Relaxed structures from a DFT study of a single Co adatom on Si(111), with one F on each top Si atom

They can include metastable forms and reference structures, such as a clean host or a free molecule. Learned potentials proposed many of the starting structures, and made any amorphous part.

A clean slab (F9H9Si54), relaxed in r2SCAN+rVV10 with the first 27 atoms held:
72
Lattice="11.531 0 0 -5.7655 9.9861 0 0 0 25.6" pbc="T T F"
H 1.922 1.11 2
H 5.765 1.11 2
H 9.609 1.11 2
H 0 4.438 2
H 3.844 4.438 2
H 7.687 4.438 2
H -1.922 7.767 2
H 1.922 7.767 2
H 5.766 7.767 2
Si 1.922 1.11 3.495
Si 5.765 1.11 3.495
Si 9.609 1.11 3.495
Si 0 4.438 3.495
Si 3.844 4.438 3.495
Si 7.687 4.438 3.495
Si -1.922 7.767 3.495
Si 1.922 7.767 3.495
Si 5.766 7.767 3.495
Si 0 0 4.28
Si 3.844 0 4.28
Si 7.687 0 4.28
Si -1.922 3.329 4.28
Si 1.922 3.329 4.28
Si 5.766 3.329 4.28
Si -3.844 6.657 4.28
Si 0 6.657 4.28
Si 3.844 6.657 4.28
Si 0 0 6.627
Si 3.844 0 6.627
Si 7.687 0 6.627
Si -1.922 3.329 6.627
Si 1.922 3.329 6.627
Si 5.766 3.329 6.627
Si -3.844 6.657 6.627
Si 0 6.657 6.627
Si 3.844 6.657 6.627
Si 0 2.219 7.411
Si 3.844 2.219 7.411
Si 7.687 2.219 7.411
Si -1.922 5.548 7.411
Si 1.922 5.548 7.411
Si 5.766 5.548 7.411
Si -3.844 8.877 7.411
Si 0 8.877 7.411
Si 3.844 8.877 7.411
Si 0 2.219 9.766
Si 3.844 2.219 9.766
Si 7.687 2.219 9.766
Si -1.922 5.548 9.766
Si 1.922 5.548 9.766
Si 5.766 5.548 9.766
Si -3.844 8.877 9.766
Si 0 8.877 9.766
Si 3.844 8.877 9.766
Si 1.922 1.11 10.522
Si 5.765 1.11 10.522
Si 9.609 1.11 10.522
Si 0 4.438 10.522
Si 3.844 4.438 10.522
Si 7.687 4.438 10.522
Si -1.922 7.767 10.522
Si 1.922 7.767 10.522
Si 5.766 7.767 10.522
F 1.922 1.11 12.124
F 5.765 1.11 12.124
F 9.609 1.11 12.124
F 0 4.438 12.124
F 3.844 4.438 12.124
F 7.687 4.438 12.124
F -1.922 7.767 12.124
F 1.922 7.767 12.124
F 5.766 7.767 12.124

A clean slab (F9H9Si54), relaxed in rev-vdW-DF2 with the first 27 atoms held:
72
Lattice="11.531 0 0 -5.7655 9.9861 0 0 0 25.6" pbc="T T F"
H 1.922 1.11 2
H 5.765 1.11 2
H 9.609 1.11 2
H 0 4.438 2
H 3.844 4.438 2
H 7.687 4.438 2
H -1.922 7.767 2
H 1.922 7.767 2
H 5.766 7.767 2
Si 1.922 1.11 3.495
Si 5.765 1.11 3.495
Si 9.609 1.11 3.495
Si 0 4.438 3.495
Si 3.844 4.438 3.495
Si 7.687 4.438 3.495
Si -1.922 7.767 3.495
Si 1.922 7.767 3.495
Si 5.766 7.767 3.495
Si 0 0 4.28
Si 3.844 0 4.28
Si 7.687 0 4.28
Si -1.922 3.329 4.28
Si 1.922 3.329 4.28
Si 5.766 3.329 4.28
Si -3.844 6.657 4.28
Si 0 6.657 4.28
Si 3.844 6.657 4.28
Si 0 0 6.635
Si 3.844 0 6.635
Si 7.687 0 6.635
Si -1.922 3.329 6.635
Si 1.922 3.329 6.635
Si 5.766 3.329 6.635
Si -3.844 6.657 6.635
Si 0 6.657 6.635
Si 3.844 6.657 6.635
Si 0 2.219 7.427
Si 3.844 2.219 7.427
Si 7.687 2.219 7.427
Si -1.922 5.548 7.427
Si 1.922 5.548 7.427
Si 5.766 5.548 7.427
Si -3.844 8.877 7.427
Si 0 8.877 7.427
Si 3.844 8.877 7.427
Si 0 2.219 9.79
Si 3.844 2.219 9.79
Si 7.687 2.219 9.79
Si -1.922 5.548 9.79
Si 1.922 5.548 9.79
Si 5.766 5.548 9.79
Si -3.844 8.877 9.79
Si 0 8.877 9.79
Si 3.844 8.877 9.79
Si 1.922 1.11 10.55
Si 5.765 1.11 10.55
Si 9.609 1.11 10.55
Si 0 4.438 10.55
Si 3.844 4.438 10.55
Si 7.687 4.438 10.55
Si -1.922 7.767 10.55
Si 1.922 7.767 10.55
Si 5.766 7.767 10.55
F 1.922 1.11 12.17
F 5.765 1.11 12.17
F 9.609 1.11 12.17
F 0 4.438 12.17
F 3.844 4.438 12.17
F 7.687 4.438 12.17
F -1.922 7.767 12.17
F 1.922 7.767 12.17
F 5.766 7.767 12.17

A clean slab (F9H9Si54), relaxed in PBEsol with the first 27 atoms held:
72
Lattice="11.531 0 0 -5.7655 9.9861 0 0 0 25.6" pbc="T T F"
H 1.922 1.11 2
H 5.765 1.11 2
H 9.609 1.11 2
H 0 4.438 2
H 3.844 4.438 2
H 7.687 4.438 2
H -1.922 7.767 2
H 1.922 7.767 2
H 5.766 7.767 2
Si 1.922 1.11 3.495
Si 5.765 1.11 3.495
Si 9.609 1.11 3.495
Si 0 4.438 3.495
Si 3.844 4.438 3.495
Si 7.687 4.438 3.495
Si -1.922 7.767 3.495
Si 1.922 7.767 3.495
Si 5.766 7.767 3.495
Si 0 0 4.28
Si 3.844 0 4.28
Si 7.687 0 4.28
Si -1.922 3.329 4.28
Si 1.922 3.329 4.28
Si 5.766 3.329 4.28
Si -3.844 6.657 4.28
Si 0 6.657 4.28
Si 3.844 6.657 4.28
Si 0 0 6.624
Si 3.844 0 6.624
Si 7.687 0 6.624
Si -1.922 3.329 6.624
Si 1.922 3.329 6.624
Si 5.766 3.329 6.624
Si -3.844 6.657 6.624
Si 0 6.657 6.624
Si 3.844 6.657 6.624
Si 0 2.219 7.405
Si 3.844 2.219 7.405
Si 7.687 2.219 7.405
Si -1.922 5.548 7.405
Si 1.922 5.548 7.405
Si 5.766 5.548 7.405
Si -3.844 8.877 7.405
Si 0 8.877 7.405
Si 3.844 8.877 7.405
Si 0 2.219 9.758
Si 3.844 2.219 9.758
Si 7.687 2.219 9.758
Si -1.922 5.548 9.758
Si 1.922 5.548 9.758
Si 5.766 5.548 9.758
Si -3.844 8.877 9.758
Si 0 8.877 9.758
Si 3.844 8.877 9.758
Si 1.922 1.11 10.511
Si 5.765 1.11 10.511
Si 9.609 1.11 10.511
Si 0 4.438 10.511
Si 3.844 4.438 10.511
Si 7.687 4.438 10.511
Si -1.922 7.767 10.511
Si 1.922 7.767 10.511
Si 5.766 7.767 10.511
F 1.922 1.11 12.123
F 5.765 1.11 12.123
F 9.609 1.11 12.123
F 0 4.438 12.123
F 3.844 4.438 12.123
F 7.687 4.438 12.123
F -1.922 7.767 12.123
F 1.922 7.767 12.123
F 5.766 7.767 12.123
